Relaxed structures from a DFT study of an interstitial O2 molecule in amorphous In2O3

They can include metastable forms and reference structures, such as a clean host or a free molecule. Learned potentials proposed many of the starting structures, and made any amorphous part.

A periodic cell (In72O110, net moment 2 μB), relaxed in r2SCAN:
182
Lattice="13.5936 0 0 0 13.5936 0 0 0 13.5936" pbc="T T T"
O 3.613 2.805 0.207
In 10.766 8.923 0.19
O 3.422 11.542 0.173
O 0.074 12.425 0.327
In 11.601 13.001 0.345
O 8.351 11.828 0.409
In 7.278 10.142 0.473
O 12.721 4.711 0.651
O 1.141 6.736 0.682
O 3.991 8.603 0.661
In 5.612 7.231 0.842
O 12.024 1.495 0.94
In 7.955 4.759 0.914
O 9.604 0.387 0.96
O 5.65 0.512 1.071
O 11.843 7.225 1.087
In 4.667 4.339 1.21
O 13.497 9.695 1.465
In 2.3 9.86 1.5
O 2.52 0.179 1.584
In 0.409 0.866 1.588
In 1.074 4.739 1.587
In 10.921 5.388 1.561
O 1.227 2.764 1.829
O 7.024 8.531 1.756
In 4.371 12.479 1.795
In 10.162 2.12 1.991
O 6.258 5.519 2.017
O 8.218 2.929 2.058
O 9.121 6.266 2.106
O 10.237 9.538 2.113
O 6.008 11.033 2.109
O 3.041 5.128 2.223
In 9.122 12.272 2.248
In 13.557 7.672 2.275
In 3.122 2.017 2.385
O 11.242 12.233 2.41
In 6.644 1.662 2.541
O 4.977 2.864 2.855
O 11.034 3.81 2.902
In 8.865 8.143 2.935
In 12.077 10.289 2.902
O 3.199 10.986 2.956
O 1.844 8.424 3.133
O 7.889 0.121 3.34
O 0.553 5.885 3.328
O 4.73 7.376 3.328
In 5.697 9.252 3.357
O 13.472 0.762 3.533
In 2.825 6.596 3.676
O 8.369 10.977 3.734
O 4.793 13.226 3.751
In 6.373 6.042 4.011
O 12.659 8.495 4.044
In 6.567 12.144 3.996
O 10.497 1.328 4.09
In 11.93 13.191 4.212
O 7.22 7.983 4.337
O 2.547 2.339 4.353
O 13.082 11.294 4.448
In 11.322 3.152 4.809
O 9.845 8.563 4.828
In 3.531 11.848 4.845
In 0.945 9.112 4.956
O 5.436 10.57 4.955
O 8.177 5.573 5.086
In 0.861 1.527 5.241
In 8.872 0.481 5.261
O 5.628 4.593 5.306
O 2.714 5.084 5.286
In 0.567 5.226 5.292
In 4.04 3.271 5.406
O 13.285 3.36 5.377
In 9.371 10.557 5.519
O 10.328 12.446 5.506
O 2 13.201 5.548
O 7.434 2.017 5.551
O 1.717 7.331 5.907
O 4.28 8.412 5.893
In 11.541 8.101 5.962
O 2.117 10.522 5.964
O 7.186 12.701 6.015
O 12.817 0.173 6.073
In 8.401 7.404 6.129
In 7.47 4.005 6.167
O 4.954 7.435 6.161
In 0.456 11.931 6.213
O 4.52 1.445 6.305
O 12.77 6.285 6.44
O 10.349 3.786 6.497
O 13.165 9.263 6.678
O 7.871 9.54 6.7
In 6.311 0.837 6.939
O 4.348 12.081 6.93
In 6.212 10.947 6.986
In 3.13 5.826 7.246
O 10.233 6.983 7.204
In 3.047 0.295 7.286
O 9.356 0.676 7.322
O 1.491 1.763 7.283
O 10.535 10.016 7.251
O 3.936 3.966 7.517
In 11.327 13.314 7.473
In 11.424 5.24 7.715
In 0.515 7.653 7.697
O 7.353 6.763 7.833
In 3.149 10.494 7.92
O 12.986 11.861 8.019
In 9.73 2.631 8.197
O 7.713 3.595 8.2
O 5.075 9.67 8.241
O 11.655 1.663 8.417
In 8.892 9.707 8.569
In 12.171 10.03 8.649
O 2.232 12.302 8.643
In 0.126 2.258 8.706
O 1.546 6.113 8.687
O 4.1 6.894 8.686
O 1.788 9.129 8.71
O 7.547 11.431 8.668
O 13.049 4.233 8.752
O 6.789 0.771 8.921
In 5.897 7.829 8.93
O 12.523 7.992 9.034
O 3.946 0.935 9.063
O 10.128 4.536 9.227
In 8.55 13.243 9.185
In 3.829 2.964 9.254
In 8.167 5.481 9.298
O 10.598 12.612 9.348
In 2.571 7.647 9.922
In 0.466 12.382 9.866
O 9.241 1.551 10.033
O 7.458 8.986 9.953
O 10.414 9.607 10.036
O 1.93 3.173 10.114
O 13.431 0.734 10.171
In 7.223 2.361 10.275
In 0.57 4.98 10.356
In 3.564 13.033 10.385
In 11.32 1.052 10.5
O 6.527 6.465 10.453
In 11.265 7.639 10.604
In 6.717 10.882 10.637
O 12.787 10.947 10.726
O 5.248 3.25 10.794
O 9.441 6.655 10.836
O 4.736 11.417 10.788
O 8.007 4.172 11.049
O 8.432 12.057 11.13
In 10.613 11.39 11.192
O 12.118 5.739 11.254
O 1.35 6.717 11.428
O 3.829 8.285 11.383
O 1.906 12.1 11.355
In 10.197 4.526 11.455
O 11.478 2.84 11.571
In 7.83 7.755 11.713
In 6.021 4.993 11.874
O 3.533 0.792 12.04
O 7.022 1.061 11.968
O 10.675 13.379 12.075
In 2.241 2.596 12.193
O 12.271 8.424 12.32
O 0.822 4.151 12.362
O 6.177 9.719 12.387
In 4.002 10.103 12.363
In 8.531 13.502 12.745
In 13.459 10.351 12.795
In 13.157 6.489 12.904
O 0.783 1.341 13.017
In 5.3 1.708 12.96
In 2.756 7.301 12.992
O 8.879 9.012 12.985
O 1.759 9.467 13.048
In 12.827 2.903 13.108
O 4.38 5.87 13.205
O 7.138 6.391 13.166
O 11.362 10.923 13.169
In 2.018 13.097 13.155
O 6.279 3.628 13.525
O 9.836 4.456 13.567

A periodic cell (In72O110, net moment 2 μB), relaxed in HSE06:
182
Lattice="13.5936 0 0 0 13.5936 0 0 0 13.5936" pbc="T T T"
O 3.624 2.818 0.162
In 10.773 8.927 0.196
O 3.424 11.555 0.171
O 0.068 12.433 0.322
In 11.604 12.999 0.349
O 8.339 11.833 0.436
In 7.285 10.142 0.491
O 12.73 4.695 0.645
O 1.138 6.73 0.683
O 3.987 8.581 0.68
In 5.633 7.235 0.816
O 12.03 1.492 0.937
In 7.959 4.764 0.887
O 9.606 0.386 0.958
O 5.656 0.477 1.048
O 11.857 7.209 1.089
In 4.679 4.34 1.162
In 10.925 5.374 1.539
O 13.5 9.687 1.499
In 2.292 9.847 1.517
O 2.524 0.208 1.577
In 0.415 0.889 1.595
In 1.067 4.735 1.585
O 7.041 8.521 1.754
In 4.355 12.467 1.803
O 1.248 2.772 1.855
In 10.168 2.106 1.993
O 8.231 2.917 1.998
O 6.261 5.523 1.994
O 9.135 6.238 2.118
O 10.27 9.492 2.128
O 5.989 11.007 2.126
O 3.047 5.116 2.173
In 13.563 7.668 2.278
In 9.115 12.296 2.261
In 3.133 2.031 2.396
O 11.227 12.224 2.404
In 6.664 1.652 2.463
O 5.003 2.843 2.75
O 11.025 3.8 2.888
In 8.893 8.109 2.932
In 12.082 10.284 2.914
O 3.12 11.028 2.945
O 1.862 8.39 3.164
O 7.865 0.13 3.342
O 0.572 5.882 3.324
O 4.758 7.366 3.369
In 5.757 9.226 3.375
O 13.47 0.746 3.532
In 2.861 6.563 3.621
O 8.37 11.005 3.742
O 4.772 13.19 3.754
In 6.385 6.015 3.993
In 6.552 12.139 3.997
O 10.487 1.328 4.084
O 12.694 8.481 4.055
In 11.91 13.193 4.207
O 7.258 7.953 4.325
O 2.577 2.324 4.373
O 13.002 11.311 4.465
In 11.347 3.139 4.785
O 9.858 8.57 4.832
In 3.511 11.827 4.84
O 5.436 10.553 4.945
In 0.969 9.039 4.999
O 8.142 5.564 5.116
In 0.869 1.509 5.231
In 8.862 0.473 5.265
O 13.31 3.355 5.322
O 5.615 4.548 5.265
O 2.711 5.122 5.274
In 0.575 5.223 5.28
In 3.993 3.289 5.484
In 9.37 10.554 5.519
O 10.301 12.452 5.497
O 7.448 2.004 5.588
O 1.987 13.181 5.564
In 11.557 8.063 5.934
O 4.269 8.392 5.893
O 1.72 7.321 6.018
O 2.084 10.508 5.96
O 7.151 12.707 6.016
O 12.798 0.166 6.065
In 8.417 7.403 6.131
In 7.431 3.987 6.158
O 4.992 7.48 6.16
In 0.428 11.92 6.19
O 4.51 1.477 6.384
O 12.794 6.259 6.446
O 10.415 3.752 6.489
O 13.14 9.234 6.675
O 7.869 9.556 6.7
In 6.308 0.834 6.942
O 4.319 12.057 6.909
In 6.197 10.944 6.98
O 10.261 6.941 7.141
In 3.033 0.274 7.298
O 9.362 0.672 7.319
O 1.466 1.733 7.279
In 3.073 5.873 7.266
O 10.494 10.039 7.273
O 3.856 4.007 7.536
In 11.325 13.328 7.475
In 11.443 5.209 7.697
In 0.487 7.664 7.75
O 7.393 6.818 7.859
In 3.135 10.488 7.916
O 12.984 11.853 8.009
In 9.726 2.632 8.18
O 7.738 3.629 8.172
O 5.066 9.669 8.229
O 11.645 1.665 8.422
In 8.862 9.743 8.581
In 12.128 10.049 8.632
In 0.115 2.247 8.7
O 1.531 6.133 8.733
O 4.099 6.909 8.692
O 1.803 9.119 8.724
O 7.521 11.45 8.679
O 2.235 12.284 8.659
O 13.066 4.219 8.77
O 6.806 0.803 8.914
In 5.901 7.839 8.935
O 12.497 8.034 9.046
O 3.909 0.926 9.077
In 3.837 2.953 9.246
O 10.141 4.541 9.208
In 8.546 13.253 9.181
In 8.184 5.488 9.283
O 10.589 12.626 9.345
In 2.581 7.652 9.943
In 0.459 12.382 9.861
O 9.242 1.558 10.015
O 7.443 9.012 9.975
O 10.395 9.63 10.043
O 1.961 3.176 10.128
O 13.41 0.726 10.151
In 7.24 2.364 10.293
In 0.589 4.97 10.367
O 6.548 6.476 10.446
In 3.552 13.028 10.4
In 11.307 1.059 10.498
In 11.273 7.664 10.621
O 5.283 3.277 10.734
In 6.712 10.902 10.658
O 12.785 10.961 10.73
O 9.461 6.671 10.812
O 4.737 11.43 10.806
O 8.028 4.184 11.021
O 8.428 12.07 11.131
In 10.629 11.407 11.185
O 12.126 5.76 11.259
In 10.213 4.54 11.431
O 1.369 6.709 11.449
O 3.8 8.318 11.412
O 1.884 12.141 11.361
O 11.461 2.836 11.581
In 7.864 7.751 11.7
In 6.037 5 11.847
O 3.538 0.789 12.043
O 7.039 1.077 11.99
O 10.677 13.38 12.079
In 2.24 2.59 12.187
O 0.807 4.127 12.343
O 12.269 8.427 12.337
O 6.173 9.768 12.416
In 4.017 10.118 12.388
In 13.457 10.367 12.802
In 8.532 13.488 12.751
In 13.162 6.492 12.906
O 0.788 1.354 13.033
In 5.295 1.69 12.962
In 2.761 7.304 13.005
O 8.882 8.99 13.007
In 12.823 2.896 13.094
O 7.145 6.4 13.145
O 1.741 9.486 13.086
O 4.401 5.889 13.187
O 11.365 10.922 13.166
In 2.015 13.104 13.168
O 6.286 3.637 13.485
O 9.832 4.514 13.531

A periodic cell (In72O110, charge -1, net moment 1 μB), relaxed in r2SCAN:
182
Lattice="13.5936 0 0 0 13.5936 0 0 0 13.5936" pbc="T T T"
O 3.609 2.82 0.19
In 10.761 8.919 0.201
O 3.416 11.552 0.177
O 0.069 12.443 0.334
In 11.595 13.007 0.344
O 8.32 11.828 0.418
In 7.242 10.141 0.511
O 12.726 4.712 0.639
O 3.985 8.65 0.62
O 1.15 6.74 0.679
O 12.021 1.502 0.933
In 7.954 4.774 0.949
In 5.582 7.229 0.944
O 9.604 0.38 0.955
O 5.678 0.481 1.047
O 11.858 7.228 1.084
In 4.685 4.337 1.217
O 13.5 9.701 1.478
In 2.31 9.869 1.498
O 2.516 0.192 1.576
In 0.402 0.863 1.583
In 1.072 4.745 1.588
In 10.935 5.389 1.559
O 1.206 2.766 1.827
O 7.023 8.545 1.798
In 4.364 12.484 1.801
In 10.162 2.119 1.986
O 8.221 2.913 2.05
O 6.279 5.475 2.083
O 9.148 6.275 2.106
O 10.243 9.534 2.126
O 5.972 11.014 2.143
O 3.038 5.096 2.224
In 9.127 12.262 2.244
In 13.569 7.677 2.277
In 3.103 2.034 2.38
O 11.244 12.234 2.407
In 6.643 1.647 2.529
O 4.972 2.831 2.796
O 11.034 3.809 2.901
In 8.846 8.139 2.941
In 12.078 10.287 2.912
O 3.144 11.034 2.964
O 4.728 7.375 3.088
O 1.865 8.414 3.137
O 7.901 0.118 3.333
O 0.53 5.884 3.319
O 13.466 0.766 3.531
In 5.672 9.218 3.482
In 2.859 6.589 3.661
O 8.375 10.979 3.737
O 4.798 13.259 3.745
In 6.569 12.154 3.979
O 10.498 1.329 4.092
In 6.279 6.05 4.102
O 12.681 8.5 4.054
In 11.925 13.195 4.212
O 2.543 2.31 4.356
O 7.216 7.969 4.356
O 13.054 11.309 4.458
In 11.325 3.154 4.809
O 9.845 8.56 4.83
In 3.534 11.879 4.848
In 0.977 9.087 4.97
O 5.432 10.644 4.966
O 8.143 5.578 5.113
In 0.849 1.526 5.247
O 5.668 4.416 5.232
O 2.703 5.076 5.225
In 8.88 0.463 5.267
In 0.581 5.234 5.294
O 13.285 3.366 5.38
In 3.988 3.266 5.451
In 9.374 10.554 5.52
O 10.333 12.442 5.513
O 7.453 1.979 5.566
O 1.991 13.205 5.563
O 4.514 8.277 5.683
O 4.81 6.989 5.834
O 1.7 7.305 5.913
In 11.545 8.101 5.958
O 2.116 10.53 5.955
O 7.197 12.696 6.014
O 12.814 0.177 6.076
In 8.392 7.401 6.138
In 7.492 3.967 6.157
In 0.45 11.923 6.21
O 4.502 1.453 6.357
O 12.758 6.279 6.432
O 10.338 3.785 6.494
O 13.173 9.253 6.685
O 7.874 9.543 6.7
In 6.301 0.815 6.934
O 4.348 12.099 6.941
In 6.212 10.946 6.983
In 3.249 5.985 7.138
O 10.234 6.993 7.207
In 3.03 0.289 7.313
O 9.368 0.673 7.332
O 1.483 1.768 7.286
O 10.54 10.017 7.255
O 3.895 4.046 7.496
In 11.333 13.321 7.482
In 11.414 5.246 7.714
In 0.508 7.627 7.706
O 7.374 6.789 7.864
In 3.161 10.467 7.889
O 12.986 11.86 8.02
In 9.728 2.636 8.206
O 7.712 3.597 8.208
O 5.095 9.709 8.286
O 11.656 1.677 8.422
In 8.895 9.702 8.569
In 12.18 10.022 8.65
O 2.241 12.283 8.649
In 0.13 2.275 8.717
O 1.587 6.119 8.664
O 4.13 6.899 8.744
O 1.784 9.13 8.696
O 7.559 11.436 8.667
O 13.043 4.249 8.751
O 6.78 0.77 8.921
In 5.905 7.849 8.931
O 12.519 7.984 9.043
O 3.903 0.973 9.089
In 3.82 3.018 9.215
O 10.124 4.546 9.232
In 8.548 13.251 9.188
In 8.161 5.49 9.317
O 10.603 12.627 9.358
In 2.577 7.65 9.912
In 0.472 12.381 9.864
O 9.234 1.558 10.037
O 7.472 8.992 9.965
O 10.42 9.612 10.037
O 1.921 3.181 10.098
O 13.428 0.733 10.167
In 7.207 2.374 10.267
In 0.594 5.003 10.331
In 3.569 13.041 10.388
In 11.316 1.054 10.502
O 6.534 6.482 10.48
In 11.253 7.639 10.614
In 6.722 10.883 10.634
O 12.787 10.951 10.727
O 5.24 3.286 10.767
O 4.758 11.453 10.832
O 9.431 6.662 10.867
O 8.006 4.175 11.057
O 8.434 12.064 11.132
In 10.613 11.394 11.192
O 12.113 5.743 11.258
O 1.348 6.73 11.425
O 3.816 8.31 11.38
O 1.905 12.112 11.355
In 10.19 4.532 11.467
O 11.469 2.841 11.574
In 7.806 7.766 11.751
In 6.016 5.014 11.895
O 3.533 0.795 12.047
O 7.015 1.069 11.96
O 10.669 13.382 12.076
In 2.246 2.605 12.175
O 0.823 4.16 12.342
O 12.265 8.43 12.323
O 6.194 9.718 12.386
In 4.019 10.108 12.379
In 13.45 10.352 12.799
In 8.512 13.5 12.751
In 13.168 6.493 12.895
O 0.785 1.352 13.006
In 5.296 1.71 12.968
In 2.764 7.318 12.985
O 8.873 9.019 13.011
In 12.835 2.908 13.096
O 1.739 9.479 13.05
O 4.378 5.887 13.235
O 7.115 6.404 13.215
O 11.359 10.926 13.173
In 2.02 13.106 13.154
O 6.283 3.629 13.52
O 9.832 4.454 13.58

A periodic cell (In72O110, charge -1, net moment 1 μB), relaxed in HSE06:
182
Lattice="13.5936 0 0 0 13.5936 0 0 0 13.5936" pbc="T T T"
O 3.619 2.837 0.148
In 10.769 8.921 0.205
O 3.418 11.564 0.171
O 0.062 12.456 0.334
In 11.597 13.005 0.348
O 8.312 11.835 0.443
In 7.255 10.14 0.529
O 12.738 4.693 0.639
O 3.977 8.638 0.631
O 1.147 6.73 0.674
O 12.025 1.501 0.931
In 7.956 4.784 0.929
In 5.591 7.231 0.945
O 9.605 0.382 0.955
O 5.673 0.459 1.029
O 11.868 7.208 1.082
In 4.686 4.34 1.182
In 10.939 5.376 1.539
O 13.491 9.692 1.503
In 2.303 9.856 1.509
O 2.517 0.212 1.57
In 0.406 0.884 1.589
In 1.067 4.741 1.599
O 1.234 2.771 1.85
O 7.04 8.54 1.801
In 4.353 12.469 1.804
In 10.169 2.108 1.989
O 8.235 2.906 1.995
O 6.279 5.473 2.07
O 9.161 6.248 2.124
O 10.269 9.488 2.138
O 3.042 5.1 2.193
O 5.963 10.998 2.157
In 13.571 7.671 2.272
In 9.114 12.293 2.259
In 3.116 2.032 2.395
O 11.223 12.227 2.403
In 6.663 1.647 2.452
O 4.991 2.81 2.712
O 11.025 3.8 2.89
In 8.868 8.107 2.939
In 12.076 10.281 2.919
O 3.088 11.056 2.95
O 4.753 7.375 3.105
O 1.873 8.386 3.154
O 7.872 0.135 3.34
O 0.534 5.882 3.317
O 13.464 0.745 3.529
In 5.724 9.204 3.493
In 2.884 6.571 3.63
O 8.375 11.015 3.749
O 4.77 13.221 3.745
In 6.551 12.155 3.984
O 10.487 1.329 4.088
In 6.286 6.03 4.093
O 12.704 8.487 4.055
In 11.904 13.195 4.208
O 7.245 7.943 4.348
O 2.568 2.292 4.375
O 12.984 11.318 4.471
In 11.345 3.142 4.788
O 9.852 8.569 4.833
In 3.511 11.855 4.84
In 0.99 9.031 4.995
O 5.43 10.629 4.956
In 0.855 1.507 5.237
O 5.646 4.381 5.195
O 2.698 5.098 5.218
O 8.102 5.57 5.154
In 8.867 0.459 5.274
O 13.306 3.357 5.325
In 0.59 5.226 5.282
In 3.954 3.275 5.507
In 9.373 10.552 5.522
O 10.306 12.45 5.505
O 7.466 1.974 5.613
O 1.977 13.185 5.575
O 4.555 8.238 5.704
O 4.813 6.965 5.84
In 11.562 8.056 5.92
O 2.079 10.518 5.946
O 1.707 7.302 5.979
O 7.158 12.707 6.017
O 12.794 0.167 6.069
In 8.406 7.402 6.142
In 7.44 3.956 6.16
In 0.422 11.914 6.188
O 4.494 1.474 6.418
O 12.787 6.25 6.439
O 10.405 3.754 6.491
O 13.146 9.219 6.678
O 7.871 9.563 6.702
In 6.295 0.818 6.944
O 4.316 12.073 6.917
In 6.195 10.943 6.978
O 10.264 6.949 7.139
In 3.233 6.012 7.152
In 3.018 0.27 7.319
O 9.375 0.671 7.331
O 1.458 1.737 7.282
O 10.498 10.043 7.277
O 3.852 4.068 7.514
In 11.331 13.335 7.486
In 11.434 5.216 7.699
In 0.494 7.629 7.738
O 7.423 6.85 7.898
In 3.146 10.462 7.88
O 12.982 11.847 8.009
In 9.723 2.64 8.191
O 7.735 3.634 8.189
O 5.082 9.708 8.268
O 11.647 1.68 8.428
In 8.865 9.741 8.585
In 12.143 10.029 8.624
In 0.12 2.263 8.711
O 1.588 6.136 8.69
O 1.801 9.114 8.694
O 7.534 11.458 8.679
O 2.242 12.267 8.661
O 13.064 4.235 8.768
O 4.139 6.917 8.751
O 6.798 0.805 8.918
In 5.912 7.864 8.935
O 3.877 0.957 9.096
O 12.506 8.016 9.052
In 3.836 3 9.212
O 10.137 4.553 9.216
In 8.546 13.263 9.184
In 8.179 5.501 9.31
O 10.596 12.644 9.356
In 2.588 7.655 9.922
In 0.465 12.38 9.856
O 9.235 1.567 10.02
O 7.456 9.022 9.99
O 10.407 9.633 10.04
O 13.407 0.725 10.146
O 1.959 3.182 10.109
In 7.227 2.381 10.29
In 0.624 4.993 10.33
In 3.557 13.036 10.402
In 11.304 1.063 10.501
O 6.553 6.494 10.479
In 11.266 7.662 10.626
O 5.276 3.311 10.721
In 6.72 10.908 10.658
O 12.789 10.963 10.731
O 9.449 6.682 10.844
O 4.758 11.464 10.844
O 8.027 4.19 11.037
O 8.434 12.078 11.132
In 10.634 11.411 11.182
O 12.115 5.763 11.263
In 10.207 4.548 11.448
O 1.369 6.719 11.435
O 3.782 8.343 11.402
O 1.884 12.157 11.358
O 11.45 2.836 11.587
In 7.837 7.76 11.744
In 6.03 5.024 11.879
O 3.538 0.796 12.047
O 7.034 1.087 11.987
O 10.674 13.383 12.08
In 2.244 2.601 12.171
O 0.804 4.138 12.312
O 12.264 8.43 12.338
O 6.193 9.773 12.417
In 4.04 10.12 12.402
In 13.445 10.362 12.804
In 8.517 13.487 12.756
In 13.173 6.487 12.894
O 0.789 1.366 13.021
In 5.291 1.7 12.968
In 2.766 7.321 12.993
O 8.877 8.997 13.032
In 12.832 2.903 13.083
O 1.718 9.498 13.086
O 4.394 5.908 13.229
O 7.115 6.417 13.206
O 11.362 10.925 13.167
In 2.015 13.114 13.164
O 6.284 3.642 13.491
O 9.825 4.514 13.548

A periodic cell (In72O110, charge -2), relaxed in r2SCAN:
182
Lattice="13.5936 0 0 0 13.5936 0 0 0 13.5936" pbc="T T T"
O 9.855 4.342 0.045
O 3.624 2.839 0.194
In 10.756 8.87 0.186
O 3.414 11.567 0.187
O 8.389 11.812 0.435
O 0.072 12.444 0.354
In 11.595 12.972 0.355
In 7.27 10.152 0.518
O 12.776 4.681 0.667
O 1.177 6.716 0.682
O 3.988 8.623 0.661
O 12.039 1.477 0.934
O 9.611 0.378 0.969
In 7.952 4.768 0.995
In 5.584 7.225 0.958
O 5.694 0.463 1.051
O 11.869 7.183 1.073
In 4.686 4.357 1.254
O 13.449 9.678 1.446
In 2.341 9.863 1.5
O 2.524 0.187 1.586
In 0.408 0.838 1.591
In 1.123 4.75 1.648
In 10.966 5.349 1.563
O 1.21 2.758 1.823
O 7.04 8.535 1.769
In 4.38 12.479 1.816
In 10.165 2.129 1.952
O 8.217 2.904 2.09
O 6.265 5.522 2.122
O 9.177 6.252 2.068
O 10.23 9.489 2.105
O 6.007 11.027 2.172
O 3.069 5.152 2.31
In 13.576 7.658 2.256
In 9.122 12.275 2.278
In 3.102 2.023 2.384
O 11.244 12.202 2.422
In 6.646 1.628 2.548
O 4.969 2.799 2.755
O 11.054 3.775 2.911
In 12.05 10.248 2.905
In 8.865 8.088 2.954
O 3.135 11.056 2.964
O 1.83 8.451 3.09
O 4.698 7.433 3.222
O 7.888 0.108 3.368
O 0.545 5.879 3.36
In 5.748 9.226 3.443
O 13.479 0.718 3.538
In 2.834 6.664 3.788
O 8.398 10.994 3.777
O 4.815 13.232 3.772
O 12.673 8.468 4.017
In 6.574 12.12 4.032
O 10.504 1.26 4.078
In 6.2 6.068 4.205
In 11.946 13.141 4.226
O 7.244 7.963 4.32
O 2.531 2.336 4.356
O 13.114 11.242 4.45
In 11.331 3.073 4.799
O 9.856 8.55 4.819
In 0.963 9.151 4.922
In 3.55 11.845 4.867
O 5.397 10.561 4.99
O 5.73 4.234 5.079
O 8.136 5.556 5.103
In 0.872 1.476 5.247
In 8.902 0.413 5.296
In 0.648 5.1 5.297
O 2.733 5.061 5.316
O 13.288 3.282 5.367
In 3.997 3.247 5.475
In 9.394 10.503 5.567
O 10.375 12.388 5.55
O 2.009 13.189 5.562
O 7.505 1.934 5.65
O 1.894 7.439 5.808
In 11.588 8.008 5.882
O 5.036 6.923 5.979
O 2.139 10.532 5.983
O 7.205 12.665 6.043
O 12.841 0.129 6.088
In 7.491 3.945 6.143
In 8.348 7.363 6.167
In 0.477 11.9 6.236
O 4.51 1.411 6.326
O 12.947 6.227 6.437
O 10.403 3.685 6.504
O 13.185 9.2 6.649
O 7.863 9.553 6.668
O 10.351 6.737 6.911
O 6.208 6.811 6.881
In 6.291 0.773 6.954
In 6.228 10.894 7.009
O 4.379 12.1 6.967
In 3.455 6.015 7.156
In 3.047 0.278 7.313
O 1.512 1.759 7.283
O 10.503 9.853 7.296
O 9.409 0.624 7.354
O 4.044 4.034 7.508
In 11.361 13.28 7.504
In 0.609 7.616 7.636
In 11.522 5.164 7.664
In 3.19 10.481 7.934
O 12.975 11.786 8.021
In 9.76 2.605 8.22
O 7.781 3.675 8.212
O 5.069 9.598 8.187
O 8.168 7.319 8.318
O 11.695 1.632 8.444
O 1.664 6.119 8.622
In 8.825 9.42 8.612
In 12.146 9.939 8.621
O 2.214 12.292 8.636
In 0.169 2.218 8.741
O 13.13 4.198 8.728
O 1.818 9.116 8.704
O 7.569 11.361 8.696
In 6.003 7.774 8.838
O 6.824 0.768 8.927
O 4.21 6.787 8.913
O 12.552 7.908 8.996
O 3.939 0.977 9.077
In 3.885 3.027 9.228
O 10.242 4.506 9.248
In 8.567 13.182 9.175
In 8.323 5.484 9.361
O 10.635 12.593 9.385
In 2.629 7.638 9.917
In 0.462 12.307 9.872
O 9.265 1.513 10.035
O 1.981 3.165 10.1
O 7.339 9.022 10.134
O 10.409 9.523 10.062
O 13.461 0.674 10.18
In 7.263 2.349 10.294
In 0.659 4.998 10.296
O 6.631 6.379 10.416
In 3.55 13.066 10.382
In 11.341 0.999 10.515
In 11.335 7.58 10.612
In 6.688 10.93 10.664
O 12.787 10.885 10.736
O 4.67 11.399 10.655
O 5.288 3.25 10.803
O 9.544 6.588 11.012
O 8.091 4.124 11.089
O 8.441 12.068 11.142
In 10.598 11.332 11.188
O 12.189 5.682 11.25
O 1.39 6.712 11.42
O 3.818 8.33 11.419
O 1.918 12.095 11.362
In 10.251 4.469 11.514
O 11.512 2.779 11.6
In 7.871 7.702 11.728
In 6.058 4.994 11.893
O 7.035 1.06 11.99
O 3.556 0.788 12.059
O 10.685 13.337 12.089
In 2.278 2.608 12.179
O 0.842 4.148 12.319
O 12.297 8.379 12.336
In 3.961 10.166 12.334
O 6.088 9.985 12.48
In 13.439 10.305 12.817
In 8.535 13.48 12.759
In 13.218 6.43 12.893
O 0.822 1.345 13.01
In 5.317 1.722 12.989
In 2.791 7.317 12.998
O 8.86 9.013 12.994
In 12.883 2.889 13.115
O 1.751 9.488 13.063
O 4.395 5.875 13.24
O 7.121 6.399 13.208
O 11.357 10.885 13.171
In 2.021 13.101 13.159
O 6.299 3.641 13.551
